Relaxed surfaces of MoTi3N4 (Pm-3m)

Miller indices refer to the conventional cell with roughly a = 4.3 Å. A slab's termination, or an adsorbate's site, needn't be the most stable one. Unless it was free, the lattice is the bulk crystal's, which may come from another functional.

A (100) slab (3 Mo, 12 N and 9 Ti atoms), relaxed in r2SCAN with the first 8 atoms held:
24
Lattice="4.2544 0 0 0 4.2544 0 0 0 25.336" pbc="T T F"
Mo 0 0 11.604
N 2.127 0 11.604
N 0 2.127 11.604
Ti 2.127 2.127 11.604
N 0 0 13.732
Ti 2.127 0 13.732
Ti 0 2.127 13.732
N 2.127 2.127 13.732
N 2.127 0 7.221
N 0 2.127 7.221
Mo 0 0 7.448
Ti 2.127 2.127 7.427
Ti 2.127 0 9.417
Ti 0 2.127 9.417
N 2.127 2.127 9.448
N 0 0 9.465
Ti 2.127 2.127 15.836
N 2.127 0 15.864
N 0 2.127 15.864
Mo 0 0 15.989
Ti 2.127 0 17.875
Ti 0 2.127 17.875
N 2.127 2.127 17.991
N 0 0 18.171

A (310) slab (8 Mo, 32 N and 24 Ti atoms), relaxed in r2SCAN with the first 24 atoms held:
64
Lattice="4.2544 0 0 0 13.4536 0 0 0 24.7902" pbc="T T F"
Ti 0 4.036 10.713
N 2.127 4.036 10.713
Mo 0 10.763 10.713
N 2.127 10.763 10.713
N 0 2.018 11.386
Ti 2.127 2.018 11.386
N 0 8.745 11.386
Ti 2.127 8.745 11.386
Ti 0 0 12.059
N 2.127 0 12.059
Mo 0 6.727 12.059
N 2.127 6.727 12.059
N 0 4.709 12.731
Ti 2.127 4.709 12.731
N 0 11.436 12.731
Ti 2.127 11.436 12.731
Mo 0 2.691 13.404
N 2.127 2.691 13.404
Ti 0 9.418 13.404
N 2.127 9.418 13.404
N 0 0.673 14.077
Ti 2.127 0.673 14.077
N 0 7.399 14.077
Ti 2.127 7.399 14.077
N 0 0.515 7.309
N 0 7.322 7.368
Ti 2.127 7.204 7.535
Ti 2.127 0.499 7.551
N 2.127 5.329 7.938
N 2.127 12.123 8.085
Ti 0 12.107 8.236
Mo 0 5.44 8.254
N 0 10.121 8.544
N 0 3.435 8.618
Ti 2.127 3.447 8.818
Ti 2.127 10.221 8.848
Mo 0 1.541 9.115
Ti 0 8.296 9.231
N 2.127 8.113 9.314
N 2.127 1.335 9.358
N 0 6.112 10.098
Ti 2.127 6.082 10.086
N 0 12.872 10.055
Ti 2.127 12.81 10.153
Ti 0 5.364 14.741
N 2.127 5.356 14.741
N 2.127 12.117 14.741
Mo 0 12.043 14.839
N 0 3.283 15.512
N 0 9.987 15.493
Ti 2.127 10.036 15.512
Ti 2.127 3.274 15.554
Ti 0 1.224 15.966
Mo 0 7.815 16.029
N 2.127 1.309 16.05
N 2.127 8.088 16.111
Ti 2.127 12.783 16.617
Ti 2.127 6.077 16.672
N 0 12.898 16.929
Mo 0 4.314 17.201
N 0 6.275 17.23
Ti 0 10.97 17.22
N 2.127 4.176 17.376
N 2.127 10.903 17.365
